Relaxed structures from a DFT study of H2 adsorbed on Si(100)-(2×1), with one F on each dimer atom

They can include metastable forms and reference structures, such as a clean host or a free molecule. Learned potentials proposed many of the starting structures, and made any amorphous part.

A slab (F8H18Si56), relaxed in r2SCAN+rVV10 with the first 32 atoms held:
82
Lattice="10.8715 0 0 0 10.8715 0 0 0 27" pbc="T T F"
H 0.805 0.805 5.004
H 6.24 0.804 5
H 1.912 1.912 5.004
H 7.35 1.914 5
H 3.523 3.523 5.004
H 8.957 3.522 5
H 4.63 4.63 5.004
H 10.068 4.632 5
H 0.804 6.24 5
H 6.241 6.241 5.004
H 7.348 7.348 5.004
H 1.914 7.35 5
H 3.522 8.957 5
H 8.959 8.959 5.004
H 4.632 10.068 5
H 10.066 10.066 5.004
Si 0 0 5.927
Si 5.436 0 5.927
Si 2.718 2.718 5.927
Si 8.154 2.718 5.927
Si 0 5.436 5.927
Si 5.436 5.436 5.927
Si 2.718 8.154 5.927
Si 8.154 8.154 5.927
Si 4.077 1.359 7.286
Si 9.513 1.359 7.286
Si 1.359 4.077 7.286
Si 6.795 4.077 7.286
Si 4.077 6.795 7.286
Si 9.513 6.795 7.286
Si 1.359 9.513 7.286
Si 6.795 9.513 7.286
Si 8.135 0.02 8.643
Si 5.455 2.699 8.643
Si 10.852 2.737 8.643
Si 8.173 5.417 8.643
Si 2.699 5.457 8.643
Si 0.021 8.134 8.643
Si 5.415 8.174 8.643
Si 2.737 10.851 8.643
Si 1.358 1.357 9.931
Si 4.078 4.08 9.93
Si 6.793 6.794 9.93
Si 9.515 9.514 9.93
Si 6.794 1.359 10.067
Si 9.513 4.078 10.067
Si 1.362 6.798 10.07
Si 4.074 9.51 10.07
Si 2.718 2.718 11.253
Si 5.433 5.44 11.262
Si 8.154 8.154 11.253
Si 0.004 10.869 11.262
Si 5.434 -0.001 11.456
Si 8.154 2.718 11.457
Si 0.002 5.438 11.456
Si 2.718 8.154 11.471
Si 9.567 1.305 12.725
Si 4.021 1.414 12.722
Si 1.415 4.022 12.721
Si 6.74 4.132 12.725
Si 4.133 6.74 12.742
Si 9.458 6.851 12.721
Si 6.85 9.457 12.721
Si 1.304 9.569 12.743
Si 2.214 0.515 13.932
Si 0.499 2.222 13.927
Si 4.937 3.216 13.927
Si 3.222 4.923 13.932
Si 7.657 5.935 13.927
Si 5.95 7.65 13.932
Si 10.358 8.658 13.932
Si 8.651 10.373 13.927
F 2.612 0.158 15.443
F 0.11 2.614 15.43
F 5.326 2.823 15.43
F 2.824 5.281 15.442
F 8.049 5.546 15.43
F 5.593 8.048 15.442
F 10.715 8.26 15.442
F 8.258 10.762 15.43
H 2.45 7.899 15.578
H 2.986 8.415 15.579
